Relaxed structures from a DFT study of gaseous CH2FCHF; name: 1,2-difluoroethyl radical

They can include metastable forms and fragments. An ion may have rearranged or come apart. Learned potentials proposed many of the starting structures.

The neutral form of the molecule with SMILES F[CH]CF (2 C, 2 F and 3 H atoms, doublet), relaxed in ωB97X-D3(BJ):
7
pbc="F F F"
F 1.612 0.518 -0.723
C 0.817 -0.252 0.029
C -0.629 -0.008 -0.075
F -1.021 1.106 0.693
H 1.316 -0.696 0.883
H -1.184 -0.87 0.302
H -0.912 0.202 -1.11

The cation of the molecule with SMILES F[CH]CF (2 C, 2 F and 3 H atoms, charge +1, singlet), relaxed in ωB97X-D3(BJ):
7
pbc="F F F"
F 1.459 -0.607 0.842
C 0.78 -0.212 -0.123
C -0.609 0.173 0.053
F -1.038 0.048 1.314
H 1.295 -0.177 -1.091
H -1.196 -0.438 -0.665
H -0.691 1.214 -0.329

The anion of the molecule with SMILES F[CH]CF (2 C, 2 F and 3 H atoms, charge -1, singlet), relaxed in ωB97X-D3(BJ):
7
pbc="F F F"
F 0.955 -1.724 -1.009
C 0.061 -0.761 -0.573
C 0.377 0.173 0.297
F -1.497 2.075 1.025
H -0.902 -0.901 -1.05
H -0.384 0.948 0.612
H 1.39 0.19 0.697
